Relaxed structures from a DFT study of interstitial H at the coincidence interface of tetragonal MoSi2(110) with bcc Ta(110)

They can include metastable forms and reference structures, such as a clean host or a free molecule. Learned potentials proposed many of the starting structures, and made any amorphous part.

A periodic cell (HMo36Si72Ta56), relaxed in r2SCAN with the first 32 atoms held:
165
Lattice="-4.5389 7.8367 0 -9.0132 -7.8367 0 0 0 23.0665" pbc="T T T"
Ta -7.262 -4.161 19.727
Ta -6.916 -1.426 19.727
Ta -9.531 -0.243 19.727
Ta -9.186 2.493 19.727
Ta -10.165 -5.786 19.816
Ta -9.807 -2.971 19.803
Ta -4.37 -2.616 19.803
Ta -12.435 -1.868 19.816
Ta -1.448 -0.834 19.837
Ta -4.012 0.199 19.816
Ta -12.077 0.948 19.803
Ta -6.64 1.302 19.803
Ta -3.717 3.084 19.837
Ta -6.282 4.118 19.816
Si -9.293 -4.247 22.044
Si -4.885 -1.34 22.044
Si -11.562 -0.328 22.044
Si -7.155 2.578 22.044
Si -7.066 -5.446 22.104
Si -4.842 -4.059 22.104
Mo -7.089 -2.794 22.148
Si -9.336 -1.528 22.104
Si -7.111 -0.141 22.104
Si -2.608 -0.109 22.122
Mo -9.358 1.125 22.148
Si -2.557 2.359 22.122
Si -4.878 3.809 22.122
Si -4.826 6.277 22.122
Mo -9.31 -6.772 22.207
Mo -11.579 -2.854 22.207
Mo -4.868 1.185 22.207
Mo -7.137 5.104 22.207
Si -8.207 -6.079 1.317
Mo -10.462 -4.77 1.324
Mo -5.957 -4.753 1.292
Si -8.21 -3.465 1.294
Si -10.476 -2.161 1.318
Si -5.974 -2.123 1.295
Mo -12.731 -0.852 1.323
Mo -8.227 -0.835 1.292
Mo -3.722 -0.818 1.323
Si -10.479 0.453 1.294
Si -5.978 0.49 1.317
Si -1.454 0.473 1.329
Si -8.244 1.795 1.295
Si -3.717 1.775 1.329
Mo -5.992 3.1 1.323
Si -8.247 4.409 1.317
Si -3.723 4.391 1.329
Si -5.986 5.693 1.329
Mo -9.338 -6.714 3.582
Si -7.073 -5.399 3.573
Si -9.356 -4.107 3.574
Si -4.848 -4.109 3.574
Mo -11.608 -2.795 3.582
Mo -7.095 -2.795 3.573
Si -9.342 -1.481 3.573
Si -4.834 -1.483 3.575
Si -11.625 -0.189 3.574
Si -7.117 -0.191 3.574
Si -2.598 -0.19 3.578
Mo -9.364 1.123 3.573
Mo -4.852 1.123 3.582
Si -7.103 2.435 3.575
Si -2.579 2.436 3.577
Si -4.867 3.728 3.577
Mo -7.121 5.042 3.582
Si -4.849 6.354 3.577
Si -8.224 -6.067 5.841
Mo -10.476 -4.755 5.832
Mo -5.963 -4.755 5.843
Si -8.21 -3.441 5.842
Si -5.985 -2.15 5.844
Si -10.493 -2.149 5.841
Mo -12.745 -0.838 5.833
Mo -8.233 -0.836 5.843
Mo -3.72 -0.837 5.834
Si -10.48 0.477 5.843
Si -5.972 0.475 5.843
Si -1.448 0.477 5.838
Si -8.255 1.768 5.844
Si -3.736 1.768 5.839
Mo -5.99 3.082 5.834
Si -8.241 4.393 5.841
Si -3.717 4.394 5.838
Si -6.005 5.686 5.839
Mo -9.335 -6.732 8.088
Si -7.083 -5.426 8.121
Si -9.349 -4.123 8.095
Si -4.849 -4.084 8.124
Mo -11.603 -2.817 8.092
Mo -7.1 -2.795 8.125
Si -9.353 -1.508 8.12
Si -4.852 -1.471 8.101
Si -11.62 -0.203 8.097
Si -7.118 -0.166 8.124
Si -2.59 -0.187 8.087
Mo -9.37 1.123 8.125
Mo -4.865 1.137 8.093
Si -7.121 2.446 8.1
Si -2.596 2.427 8.084
Si -4.859 3.73 8.087
Mo -7.134 5.055 8.094
Si -4.866 6.347 8.083
Mo -10.459 -4.818 10.27
Mo -5.97 -4.752 10.336
Mo -12.732 -0.896 10.262
Mo -8.241 -0.836 10.335
Mo -3.745 -0.779 10.277
Mo -6.012 3.137 10.276
Si -8.171 -6.209 10.44
Si -8.221 -3.489 10.374
Si -10.442 -2.297 10.43
Si -5.996 -2.101 10.391
Si -10.492 0.434 10.375
Si -1.432 0.391 10.366
Si -6.033 0.613 10.444
Si -8.262 1.816 10.388
Si -3.753 1.843 10.361
Si -3.695 4.311 10.36
Si -8.301 4.533 10.442
Si -6.024 5.761 10.354
Ta -4.865 5.021 12.625
Ta -9.038 -7.694 12.667
Ta -8.651 -4.917 12.682
Ta -11.274 -3.857 12.666
Ta -2.87 -1.746 12.672
Ta -10.884 -1.011 12.656
Ta -5.489 -0.653 12.689
Ta -2.59 1.132 12.651
Ta -5.149 2.159 12.674
Ta -7.759 3.267 12.685
Ta -5.757 -3.388 12.764
Ta -8.352 -2.2 12.754
Ta -8.028 0.537 12.764
Ta -10.646 1.713 12.756
H -12.665 -1.466 13.253
Ta -10.152 -5.858 15.063
Ta -7.244 -4.186 15.096
Ta -9.828 -3.062 15.1
Ta -4.325 -2.525 15.103
Ta -12.415 -1.947 15.117
Ta -6.906 -1.39 15.098
Ta -1.454 -0.824 15.103
Ta -9.518 -0.272 15.093
Ta -4.013 0.279 15.068
Ta -12.099 0.877 15.113
Ta -6.597 1.396 15.106
Ta -9.177 2.525 15.094
Ta -3.705 3.085 15.091
Ta -6.276 4.198 15.063
Ta -9.023 -7.816 17.433
Ta -8.701 -5.014 17.392
Ta -11.292 -3.9 17.43
Ta -5.777 -3.351 17.398
Ta -8.39 -2.23 17.397
Ta -2.879 -1.683 17.43
Ta -10.971 -1.097 17.399
Ta -5.465 -0.567 17.391
Ta -8.048 0.566 17.398
Ta -2.58 1.126 17.406
Ta -10.656 1.69 17.399
Ta -5.146 2.236 17.43
Ta -7.733 3.352 17.389
Ta -4.847 5.044 17.413

A periodic cell (HMo36Si72Ta56), relaxed in r2SCAN with the first 32 atoms held:
165
Lattice="-4.5389 7.8367 0 -9.0132 -7.8367 0 0 0 23.0665" pbc="T T T"
Ta -7.262 -4.161 19.727
Ta -6.916 -1.426 19.727
Ta -9.531 -0.243 19.727
Ta -9.186 2.493 19.727
Ta -10.165 -5.786 19.816
Ta -9.807 -2.971 19.803
Ta -4.37 -2.616 19.803
Ta -12.435 -1.868 19.816
Ta -1.448 -0.834 19.837
Ta -4.012 0.199 19.816
Ta -12.077 0.948 19.803
Ta -6.64 1.302 19.803
Ta -3.717 3.084 19.837
Ta -6.282 4.118 19.816
Si -9.293 -4.247 22.044
Si -4.885 -1.34 22.044
Si -11.562 -0.328 22.044
Si -7.155 2.578 22.044
Si -7.066 -5.446 22.104
Si -4.842 -4.059 22.104
Mo -7.089 -2.794 22.148
Si -9.336 -1.528 22.104
Si -7.111 -0.141 22.104
Si -2.608 -0.109 22.122
Mo -9.358 1.125 22.148
Si -2.557 2.359 22.122
Si -4.878 3.809 22.122
Si -4.826 6.277 22.122
Mo -9.31 -6.772 22.207
Mo -11.579 -2.854 22.207
Mo -4.868 1.185 22.207
Mo -7.137 5.104 22.207
Si -8.204 -6.078 1.317
Mo -10.46 -4.769 1.323
Mo -5.955 -4.752 1.291
Si -8.207 -3.464 1.294
Si -10.474 -2.159 1.318
Si -5.972 -2.122 1.294
Mo -12.729 -0.851 1.323
Mo -8.224 -0.834 1.292
Mo -3.72 -0.817 1.323
Si -10.476 0.454 1.294
Si -5.975 0.492 1.318
Si -1.451 0.474 1.329
Si -8.241 1.796 1.295
Si -3.715 1.776 1.329
Mo -5.989 3.101 1.323
Si -8.244 4.41 1.317
Si -3.721 4.393 1.329
Si -5.984 5.695 1.329
Mo -9.334 -6.711 3.581
Si -7.068 -5.397 3.572
Si -9.351 -4.104 3.574
Si -4.843 -4.106 3.573
Mo -11.603 -2.793 3.582
Mo -7.09 -2.793 3.572
Si -9.337 -1.479 3.573
Si -4.83 -1.481 3.574
Si -11.621 -0.186 3.574
Si -7.112 -0.188 3.573
Si -2.593 -0.187 3.577
Mo -9.36 1.126 3.572
Mo -4.847 1.126 3.582
Si -7.099 2.438 3.574
Si -2.575 2.439 3.577
Si -4.863 3.731 3.577
Mo -7.117 5.044 3.582
Si -4.844 6.357 3.577
Si -8.217 -6.063 5.839
Mo -10.469 -4.752 5.833
Mo -5.956 -4.751 5.842
Si -8.203 -3.437 5.842
Si -10.487 -2.145 5.84
Si -5.978 -2.146 5.843
Mo -12.738 -0.833 5.833
Mo -8.226 -0.833 5.843
Mo -3.713 -0.833 5.833
Si -10.473 0.481 5.842
Si -5.965 0.479 5.841
Si -1.44 0.48 5.837
Si -8.248 1.771 5.843
Si -3.729 1.772 5.839
Mo -5.983 3.086 5.833
Si -8.234 4.397 5.841
Si -3.71 4.398 5.838
Si -5.998 5.69 5.838
Mo -9.327 -6.727 8.091
Si -7.074 -5.422 8.117
Si -9.341 -4.117 8.095
Si -4.839 -4.08 8.119
Mo -11.596 -2.809 8.091
Mo -7.091 -2.792 8.124
Si -9.344 -1.504 8.12
Si -4.842 -1.466 8.102
Si -11.61 -0.199 8.098
Si -7.108 -0.162 8.122
Si -2.582 -0.181 8.084
Mo -9.361 1.126 8.123
Mo -4.857 1.144 8.092
Si -2.589 2.435 8.086
Si -7.112 2.452 8.098
Si -4.852 3.737 8.087
Mo -7.126 5.062 8.092
Si -4.858 6.351 8.083
Mo -10.449 -4.807 10.273
Mo -5.959 -4.752 10.331
Mo -12.723 -0.893 10.27
Mo -8.227 -0.835 10.332
Mo -3.728 -0.771 10.274
Mo -6.007 3.143 10.274
Si -8.157 -6.199 10.432
Si -8.206 -3.483 10.377
Si -10.434 -2.283 10.437
Si -5.977 -2.098 10.385
Si -10.477 0.431 10.382
Si -1.419 0.41 10.352
Si -6.02 0.618 10.447
Si -8.249 1.815 10.378
Si -3.751 1.855 10.361
Si -3.693 4.318 10.361
Si -8.298 4.533 10.438
Si -6.02 5.77 10.364
Ta -2.593 1.146 12.635
Ta -4.839 5.037 12.642
Ta -8.975 -7.718 12.655
Ta -8.664 -4.929 12.682
Ta -11.295 -3.829 12.668
Ta -2.928 -1.824 12.662
Ta -10.923 -1.014 12.685
Ta -5.504 -0.656 12.688
Ta -5.153 2.168 12.671
Ta -7.782 3.244 12.68
Ta -5.781 -3.389 12.758
Ta -8.386 -2.204 12.758
Ta -8.049 0.529 12.758
Ta -10.659 1.717 12.756
H -1.692 -0.465 13.238
Ta -10.16 -5.854 15.069
Ta -7.257 -4.193 15.095
Ta -9.837 -3.061 15.1
Ta -4.341 -2.532 15.114
Ta -6.917 -1.396 15.095
Ta -9.525 -0.275 15.096
Ta -4.031 0.276 15.072
Ta -12.105 0.86 15.106
Ta -6.608 1.393 15.102
Ta -9.189 2.52 15.097
Ta -3.715 3.084 15.088
Ta -6.282 4.195 15.061
Ta -3.411 5.892 15.059
Ta -1.442 -0.842 15.151
Ta -8.707 -5.017 17.39
Ta -5.785 -3.355 17.399
Ta -8.394 -2.233 17.398
Ta -2.883 -1.687 17.443
Ta -10.976 -1.101 17.389
Ta -5.473 -0.568 17.391
Ta -0.011 0.017 17.441
Ta -8.053 0.564 17.399
Ta -2.584 1.127 17.406
Ta -10.663 1.684 17.398
Ta -5.152 2.235 17.428
Ta -7.738 3.349 17.39
Ta -2.281 3.935 17.428
Ta -4.849 5.042 17.406

A periodic cell (HMo36Si72Ta56), relaxed in r2SCAN with the first 32 atoms held:
165
Lattice="-4.5389 7.8367 0 -9.0132 -7.8367 0 0 0 23.0665" pbc="T T T"
Ta -7.262 -4.161 19.727
Ta -6.916 -1.426 19.727
Ta -9.531 -0.243 19.727
Ta -9.186 2.493 19.727
Ta -10.165 -5.786 19.816
Ta -9.807 -2.971 19.803
Ta -4.37 -2.616 19.803
Ta -12.435 -1.868 19.816
Ta -1.448 -0.834 19.837
Ta -4.012 0.199 19.816
Ta -12.077 0.948 19.803
Ta -6.64 1.302 19.803
Ta -3.717 3.084 19.837
Ta -6.282 4.118 19.816
Si -9.293 -4.247 22.044
Si -4.885 -1.34 22.044
Si -11.562 -0.328 22.044
Si -7.155 2.578 22.044
Si -7.066 -5.446 22.104
Si -4.842 -4.059 22.104
Mo -7.089 -2.794 22.148
Si -9.336 -1.528 22.104
Si -7.111 -0.141 22.104
Si -2.608 -0.109 22.122
Mo -9.358 1.125 22.148
Si -2.557 2.359 22.122
Si -4.878 3.809 22.122
Si -4.826 6.277 22.122
Mo -9.31 -6.772 22.207
Mo -11.579 -2.854 22.207
Mo -4.868 1.185 22.207
Mo -7.137 5.104 22.207
Si -8.2 -6.077 1.317
Mo -10.455 -4.768 1.323
Mo -5.951 -4.751 1.292
Si -8.203 -3.463 1.295
Si -10.47 -2.159 1.317
Si -5.968 -2.122 1.294
Mo -12.725 -0.85 1.323
Mo -8.22 -0.833 1.292
Mo -3.715 -0.816 1.323
Si -10.472 0.455 1.295
Si -5.971 0.492 1.317
Si -1.447 0.475 1.329
Si -8.237 1.797 1.294
Si -3.71 1.777 1.329
Mo -5.985 3.102 1.323
Si -8.24 4.411 1.318
Si -3.717 4.393 1.329
Si -5.98 5.695 1.329
Mo -9.325 -6.71 3.582
Si -7.06 -5.396 3.574
Si -9.343 -4.104 3.574
Si -4.835 -4.106 3.573
Mo -11.595 -2.792 3.582
Mo -7.082 -2.792 3.572
Si -9.33 -1.478 3.573
Si -4.821 -1.48 3.574
Si -11.613 -0.185 3.575
Si -7.104 -0.187 3.572
Si -2.585 -0.186 3.576
Mo -9.352 1.127 3.572
Mo -4.839 1.127 3.581
Si -7.091 2.439 3.574
Si -2.566 2.44 3.577
Si -4.854 3.732 3.576
Mo -7.108 5.045 3.582
Si -4.835 6.359 3.577
Si -8.205 -6.062 5.842
Mo -10.456 -4.75 5.833
Mo -5.944 -4.751 5.843
Si -8.192 -3.437 5.843
Si -10.475 -2.144 5.842
Si -5.967 -2.146 5.841
Mo -12.726 -0.832 5.834
Mo -8.214 -0.832 5.842
Mo -3.701 -0.831 5.832
Si -10.461 0.481 5.843
Si -5.953 0.48 5.84
Si -1.428 0.482 5.838
Si -8.236 1.772 5.842
Si -3.716 1.774 5.836
Mo -5.97 3.087 5.832
Si -8.222 4.399 5.841
Si -3.698 4.4 5.839
Si -5.986 5.692 5.838
Mo -9.31 -6.725 8.094
Si -7.058 -5.422 8.123
Si -9.324 -4.117 8.099
Si -4.824 -4.079 8.12
Mo -11.58 -2.807 8.093
Mo -7.076 -2.793 8.123
Si -9.329 -1.503 8.121
Si -4.827 -1.465 8.094
Si -11.593 -0.199 8.101
Si -7.091 -0.16 8.117
Si -2.566 -0.179 8.082
Mo -9.345 1.125 8.125
Mo -4.841 1.146 8.088
Si -2.573 2.438 8.085
Si -7.096 2.453 8.094
Si -4.836 3.741 8.085
Mo -7.112 5.065 8.089
Si -4.843 6.354 8.089
Mo -10.429 -4.806 10.275
Mo -5.937 -4.753 10.334
Mo -12.701 -0.891 10.278
Mo -8.205 -0.838 10.328
Mo -3.716 -0.769 10.268
Mo -5.983 3.146 10.265
Si -8.143 -6.202 10.443
Si -8.179 -3.488 10.385
Si -10.413 -2.284 10.44
Si -5.954 -2.099 10.37
Si -10.445 0.433 10.394
Si -1.408 0.405 10.357
Si -6 0.624 10.431
Si -8.218 1.823 10.371
Si -3.721 1.855 10.357
Si -3.682 4.323 10.363
Si -8.276 4.547 10.433
Si -6.003 5.773 10.368
Ta -2.569 1.114 12.645
Ta -5.098 2.185 12.649
Ta -4.861 5.034 12.649
Ta -9.036 -7.762 12.675
Ta -8.693 -4.941 12.689
Ta -11.31 -3.844 12.67
Ta -5.822 -3.377 12.748
Ta -2.897 -1.752 12.665
Ta -10.966 -1.024 12.688
Ta -5.528 -0.665 12.671
Ta -8.14 0.508 12.734
Ta -7.824 3.296 12.67
Ta -8.428 -2.218 12.763
Ta -10.7 1.715 12.766
H -6.839 1.778 13.292
Ta -7.278 -4.195 15.099
Ta -9.856 -3.067 15.106
Ta -4.353 -2.528 15.099
Ta -6.934 -1.399 15.089
Ta -1.458 -0.835 15.09
Ta -9.547 -0.282 15.099
Ta -4.031 0.269 15.056
Ta -12.125 0.851 15.107
Ta -1.159 1.97 15.066
Ta -9.215 2.524 15.104
Ta -3.728 3.08 15.098
Ta -6.299 4.205 15.067
Ta -3.431 5.886 15.063
Ta -6.614 1.381 15.164
Ta -8.717 -5.022 17.395
Ta -5.791 -3.357 17.398
Ta -8.401 -2.238 17.397
Ta -2.888 -1.684 17.427
Ta -10.984 -1.102 17.39
Ta -5.476 -0.572 17.392
Ta -0.022 0.014 17.431
Ta -8.064 0.559 17.409
Ta -2.59 1.123 17.402
Ta -10.675 1.684 17.401
Ta -5.156 2.232 17.444
Ta -7.746 3.35 17.393
Ta -2.29 3.932 17.431
Ta -4.859 5.044 17.401

A periodic cell (HMo36Si72Ta56), relaxed in r2SCAN with the first 32 atoms held:
165
Lattice="-4.5389 7.8367 0 -9.0132 -7.8367 0 0 0 23.0665" pbc="T T T"
Ta -7.262 -4.161 19.727
Ta -6.916 -1.426 19.727
Ta -9.531 -0.243 19.727
Ta -9.186 2.493 19.727
Ta -10.165 -5.786 19.816
Ta -9.807 -2.971 19.803
Ta -4.37 -2.616 19.803
Ta -12.435 -1.868 19.816
Ta -1.448 -0.834 19.837
Ta -4.012 0.199 19.816
Ta -12.077 0.948 19.803
Ta -6.64 1.302 19.803
Ta -3.717 3.084 19.837
Ta -6.282 4.118 19.816
Si -9.293 -4.247 22.044
Si -4.885 -1.34 22.044
Si -11.562 -0.328 22.044
Si -7.155 2.578 22.044
Si -7.066 -5.446 22.104
Si -4.842 -4.059 22.104
Mo -7.089 -2.794 22.148
Si -9.336 -1.528 22.104
Si -7.111 -0.141 22.104
Si -2.608 -0.109 22.122
Mo -9.358 1.125 22.148
Si -2.557 2.359 22.122
Si -4.878 3.809 22.122
Si -4.826 6.277 22.122
Mo -9.31 -6.772 22.207
Mo -11.579 -2.854 22.207
Mo -4.868 1.185 22.207
Mo -7.137 5.104 22.207
Si -8.201 -6.078 1.317
Mo -10.456 -4.769 1.323
Mo -5.951 -4.752 1.292
Si -8.204 -3.464 1.294
Si -10.47 -2.159 1.317
Si -5.969 -2.122 1.294
Mo -12.725 -0.85 1.323
Mo -8.221 -0.834 1.291
Mo -3.716 -0.817 1.323
Si -10.473 0.454 1.295
Si -5.972 0.492 1.317
Si -1.448 0.475 1.329
Si -8.238 1.796 1.294
Si -3.711 1.777 1.328
Mo -5.986 3.102 1.323
Si -8.241 4.41 1.317
Si -3.717 4.393 1.329
Si -5.98 5.695 1.329
Mo -9.326 -6.711 3.582
Si -7.061 -5.397 3.573
Si -9.344 -4.105 3.574
Si -4.836 -4.107 3.573
Mo -11.596 -2.793 3.582
Mo -7.083 -2.793 3.572
Si -9.331 -1.479 3.573
Si -4.822 -1.481 3.573
Si -11.614 -0.186 3.575
Si -7.106 -0.189 3.572
Si -2.585 -0.187 3.576
Mo -9.353 1.125 3.572
Mo -4.84 1.126 3.58
Si -7.092 2.438 3.573
Si -2.567 2.439 3.576
Si -4.855 3.731 3.576
Mo -7.109 5.044 3.581
Si -4.836 6.357 3.577
Si -8.206 -6.064 5.843
Mo -10.458 -4.752 5.833
Mo -5.946 -4.752 5.843
Si -8.193 -3.438 5.842
Si -10.476 -2.145 5.842
Si -5.968 -2.148 5.841
Mo -12.727 -0.833 5.834
Mo -8.215 -0.834 5.841
Mo -3.702 -0.833 5.831
Si -10.463 0.48 5.843
Si -5.954 0.479 5.837
Si -1.429 0.48 5.838
Si -8.238 1.77 5.841
Si -3.717 1.772 5.834
Mo -5.971 3.085 5.831
Si -8.224 4.397 5.84
Si -3.699 4.399 5.838
Si -5.987 5.691 5.838
Mo -9.312 -6.727 8.094
Si -7.06 -5.423 8.124
Si -9.326 -4.119 8.1
Si -4.825 -4.082 8.12
Mo -11.582 -2.808 8.093
Mo -7.078 -2.795 8.122
Si -9.331 -1.505 8.121
Si -4.828 -1.469 8.094
Si -11.596 -0.2 8.103
Si -7.094 -0.163 8.113
Si -2.567 -0.182 8.082
Mo -9.347 1.124 8.124
Mo -4.841 1.143 8.086
Si -2.574 2.436 8.084
Si -7.099 2.452 8.091
Si -4.836 3.738 8.082
Mo -7.112 5.062 8.088
Si -4.844 6.353 8.089
Mo -10.435 -4.81 10.275
Mo -5.94 -4.755 10.333
Mo -12.704 -0.893 10.279
Mo -8.206 -0.837 10.325
Mo -3.718 -0.778 10.268
Mo -5.989 3.141 10.265
Si -8.146 -6.203 10.445
Si -8.186 -3.486 10.386
Si -10.416 -2.286 10.441
Si -5.961 -2.106 10.374
Si -10.445 0.433 10.398
Si -1.413 0.402 10.363
Si -5.994 0.617 10.409
Si -8.217 1.818 10.37
Si -3.725 1.847 10.353
Si -3.684 4.318 10.366
Si -8.279 4.539 10.434
Si -6.005 5.769 10.364
Ta -2.588 1.122 12.648
Ta -5.119 2.221 12.647
Ta -4.853 5.053 12.648
Ta -9.038 -7.75 12.676
Ta -8.695 -4.929 12.686
Ta -11.308 -3.834 12.671
Ta -2.893 -1.756 12.667
Ta -10.961 -1.02 12.689
Ta -5.517 -0.664 12.659
Ta -8.155 0.528 12.736
Ta -7.801 3.273 12.671
Ta -5.8 -3.386 12.754
Ta -8.406 -2.201 12.762
Ta -10.714 1.721 12.768
H -6.369 0.937 13.312
Ta -7.273 -4.193 15.098
Ta -9.852 -3.062 15.103
Ta -4.35 -2.525 15.1
Ta -6.935 -1.406 15.106
Ta -1.458 -0.835 15.088
Ta -9.546 -0.279 15.104
Ta -4.019 0.27 15.067
Ta -12.126 0.855 15.108
Ta -1.161 1.974 15.064
Ta -9.204 2.525 15.095
Ta -3.728 3.086 15.095
Ta -6.301 4.2 15.06
Ta -3.428 5.891 15.066
Ta -6.624 1.406 15.164
Ta -8.716 -5.021 17.393
Ta -5.789 -3.356 17.398
Ta -8.402 -2.239 17.399
Ta -2.887 -1.684 17.427
Ta -10.985 -1.101 17.392
Ta -5.475 -0.57 17.393
Ta -0.021 0.016 17.43
Ta -8.065 0.562 17.412
Ta -2.587 1.124 17.403
Ta -10.672 1.684 17.401
Ta -5.155 2.237 17.444
Ta -7.744 3.35 17.395
Ta -2.289 3.933 17.429
Ta -4.858 5.044 17.401

A periodic cell (HMo36Si72Ta56), relaxed in r2SCAN with the first 32 atoms held:
165
Lattice="-4.5389 7.8367 0 -9.0132 -7.8367 0 0 0 23.0665" pbc="T T T"
Ta -7.262 -4.161 19.727
Ta -6.916 -1.426 19.727
Ta -9.531 -0.243 19.727
Ta -9.186 2.493 19.727
Ta -10.165 -5.786 19.816
Ta -9.807 -2.971 19.803
Ta -4.37 -2.616 19.803
Ta -12.435 -1.868 19.816
Ta -1.448 -0.834 19.837
Ta -4.012 0.199 19.816
Ta -12.077 0.948 19.803
Ta -6.64 1.302 19.803
Ta -3.717 3.084 19.837
Ta -6.282 4.118 19.816
Si -9.293 -4.247 22.044
Si -4.885 -1.34 22.044
Si -11.562 -0.328 22.044
Si -7.155 2.578 22.044
Si -7.066 -5.446 22.104
Si -4.842 -4.059 22.104
Mo -7.089 -2.794 22.148
Si -9.336 -1.528 22.104
Si -7.111 -0.141 22.104
Si -2.608 -0.109 22.122
Mo -9.358 1.125 22.148
Si -2.557 2.359 22.122
Si -4.878 3.809 22.122
Si -4.826 6.277 22.122
Mo -9.31 -6.772 22.207
Mo -11.579 -2.854 22.207
Mo -4.868 1.185 22.207
Mo -7.137 5.104 22.207
Si -8.202 -6.077 1.317
Mo -10.457 -4.769 1.323
Mo -5.952 -4.752 1.292
Si -8.205 -3.463 1.295
Si -10.471 -2.159 1.317
Si -5.97 -2.122 1.294
Mo -12.726 -0.85 1.323
Mo -8.222 -0.833 1.292
Mo -3.717 -0.816 1.323
Si -10.474 0.455 1.294
Si -5.973 0.492 1.317
Si -1.449 0.475 1.329
Si -8.239 1.797 1.294
Si -3.712 1.777 1.329
Mo -5.987 3.102 1.323
Si -8.242 4.411 1.317
Si -3.718 4.393 1.329
Si -5.981 5.695 1.329
Mo -9.328 -6.71 3.582
Si -7.063 -5.396 3.573
Si -9.346 -4.104 3.575
Si -4.838 -4.106 3.572
Mo -11.598 -2.792 3.582
Mo -7.086 -2.792 3.572
Si -9.333 -1.478 3.573
Si -4.825 -1.48 3.574
Si -11.616 -0.185 3.574
Si -7.108 -0.187 3.573
Si -2.588 -0.186 3.576
Mo -9.355 1.127 3.572
Mo -4.842 1.127 3.581
Si -7.094 2.439 3.574
Si -2.569 2.44 3.577
Si -4.857 3.732 3.576
Mo -7.112 5.046 3.581
Si -4.839 6.358 3.577
Si -8.21 -6.062 5.841
Mo -10.461 -4.75 5.834
Mo -5.949 -4.75 5.842
Si -8.197 -3.436 5.843
Si -10.479 -2.144 5.842
Si -5.972 -2.146 5.84
Mo -12.731 -0.832 5.833
Mo -8.218 -0.832 5.843
Mo -3.706 -0.83 5.832
Si -10.466 0.482 5.842
Si -5.957 0.481 5.84
Si -1.433 0.482 5.838
Si -8.241 1.772 5.841
Si -3.72 1.774 5.837
Mo -5.975 3.087 5.832
Si -8.226 4.399 5.84
Si -3.702 4.4 5.839
Si -5.99 5.692 5.837
Mo -9.318 -6.724 8.094
Si -7.066 -5.422 8.118
Si -9.332 -4.115 8.102
Si -4.829 -4.079 8.117
Mo -11.586 -2.807 8.094
Mo -7.082 -2.792 8.125
Si -9.334 -1.502 8.123
Si -4.831 -1.464 8.094
Si -11.601 -0.199 8.098
Si -7.099 -0.16 8.118
Si -2.571 -0.179 8.082
Mo -9.352 1.126 8.123
Mo -4.847 1.146 8.09
Si -2.58 2.438 8.089
Si -7.102 2.454 8.095
Si -4.841 3.74 8.085
Mo -7.116 5.064 8.088
Si -4.849 6.356 8.087
Mo -10.439 -4.807 10.279
Mo -5.942 -4.753 10.329
Mo -12.709 -0.89 10.274
Mo -8.214 -0.832 10.334
Mo -3.723 -0.769 10.267
Mo -5.995 3.15 10.268
Si -8.153 -6.204 10.444
Si -8.184 -3.489 10.384
Si -10.422 -2.279 10.448
Si -5.956 -2.095 10.365
Si -10.463 0.432 10.381
Si -1.419 0.407 10.36
Si -6.015 0.631 10.427
Si -8.235 1.822 10.374
Si -3.738 1.856 10.365
Si -3.688 4.325 10.363
Si -8.276 4.54 10.434
Si -6.007 5.776 10.366
Ta -5.478 -0.63 12.648
Ta -2.587 1.121 12.647
Ta -4.858 5.041 12.65
Ta -9.042 -7.752 12.672
Ta -8.677 -4.937 12.689
Ta -11.309 -3.835 12.672
Ta -5.781 -3.416 12.732
Ta -8.492 -2.212 12.745
Ta -2.884 -1.762 12.671
Ta -10.981 -1.01 12.688
Ta -8.065 0.547 12.749
Ta -5.15 2.172 12.668
Ta -7.776 3.26 12.678
Ta -10.67 1.71 12.761
H -6.714 -1.875 13.347
Ta -7.27 -4.206 15.108
Ta -9.852 -3.063 15.107
Ta -4.333 -2.537 15.109
Ta -1.455 -0.837 15.089
Ta -9.538 -0.269 15.097
Ta -4.021 0.271 15.059
Ta -12.119 0.854 15.104
Ta -6.611 1.391 15.098
Ta -1.154 1.971 15.062
Ta -9.193 2.522 15.091
Ta -3.723 3.079 15.089
Ta -6.29 4.19 15.062
Ta -3.429 5.889 15.066
Ta -6.936 -1.383 15.166
Ta -8.714 -5.024 17.393
Ta -5.787 -3.355 17.402
Ta -8.403 -2.235 17.415
Ta -2.88 -1.688 17.428
Ta -10.983 -1.101 17.392
Ta -5.467 -0.567 17.405
Ta -0.019 0.012 17.43
Ta -8.055 0.563 17.404
Ta -2.587 1.122 17.398
Ta -10.669 1.683 17.399
Ta -5.153 2.234 17.428
Ta -7.74 3.348 17.39
Ta -2.289 3.932 17.428
Ta -4.855 5.041 17.403
